Relaxed structures: Pm-3m CoGa(110) on P63/mmc MnTe(10-12)

7 cells of CoGa(110) on 2 of MnTe(10-12), with [1-10] along [1-210]; the film is strained by +2.5% and −2.4% in the plane and +0.5% along its normal. The learned potential PET-MAD placed the film on the substrate, for up to three pairs of terminations. DFT then relaxed up to 6 Å on each side of the interface, with the rest of the substrate held and the rest of the film rigid, and the same atoms of each slab alone.

The strained slab of Pm-3m CoGa(110) alone (42 Co and 42 Ga atoms), relaxed in r2SCAN+rVV10:
84
Lattice="4.1127 0 0 0 19.383 0 0 0 24" pbc="T T F"
Ga 1.889 2.706 6.82
Ga 1.889 5.475 6.822
Ga 1.888 8.245 6.82
Ga 1.889 11.014 6.821
Ga 1.888 13.783 6.821
Ga 1.888 16.552 6.821
Ga 1.888 19.321 6.822
Co 3.942 1.322 7.092
Co 3.944 4.09 7.092
Co 3.943 6.859 7.092
Co 3.942 9.629 7.092
Co 3.944 12.398 7.092
Co 3.942 15.167 7.092
Co 3.942 17.936 7.091
Co 1.889 1.32 9.024
Ga 3.945 2.707 8.993
Co 1.889 4.089 9.024
Ga 3.946 5.475 8.992
Co 1.889 6.858 9.024
Ga 3.946 8.244 8.992
Co 1.89 9.627 9.023
Ga 3.946 11.013 8.992
Co 1.889 12.396 9.023
Ga 3.946 13.782 8.992
Co 1.89 15.165 9.024
Ga 3.946 16.551 8.993
Co 1.89 17.934 9.024
Ga 3.946 19.321 8.993
Co 3.951 1.32 11.013
Ga 1.894 2.706 10.99
Co 3.95 4.09 11.012
Ga 1.894 5.475 10.99
Co 3.95 6.859 11.013
Ga 1.894 8.243 10.99
Co 3.95 9.628 11.013
Ga 1.894 11.012 10.99
Co 3.95 12.396 11.012
Ga 1.894 13.781 10.99
Co 3.95 15.165 11.013
Ga 1.894 16.55 10.989
Co 3.95 17.934 11.013
Ga 1.893 19.319 10.99
Co 1.897 1.321 12.991
Ga 3.953 2.706 13.012
Co 1.897 4.09 12.991
Ga 3.953 5.475 13.012
Co 1.897 6.859 12.991
Ga 3.953 8.244 13.012
Co 1.897 9.627 12.991
Ga 3.953 11.013 13.012
Co 1.897 12.396 12.991
Ga 3.953 13.782 13.012
Co 1.897 15.165 12.991
Ga 3.953 16.551 13.012
Co 1.897 17.934 12.991
Ga 3.953 19.32 13.012
Co 3.949 1.319 14.979
Ga 1.894 2.706 15.01
Co 3.949 4.088 14.979
Ga 1.894 5.475 15.01
Co 3.949 6.857 14.979
Ga 1.894 8.244 15.01
Co 3.949 9.627 14.979
Ga 1.894 11.013 15.01
Co 3.949 12.396 14.979
Ga 1.894 13.782 15.01
Co 3.949 15.165 14.979
Ga 1.894 16.551 15.01
Co 3.949 17.933 14.979
Ga 1.894 19.32 15.01
Co 1.892 1.321 16.91
Co 1.892 4.09 16.91
Co 1.892 6.859 16.91
Co 1.892 9.628 16.91
Co 1.892 12.397 16.91
Co 1.892 15.166 16.91
Co 1.892 17.935 16.91
Ga 3.95 2.705 17.18
Ga 3.95 5.474 17.18
Ga 3.95 8.243 17.18
Ga 3.95 11.012 17.18
Ga 3.95 13.781 17.18
Ga 3.95 16.55 17.18
Ga 3.95 19.319 17.18
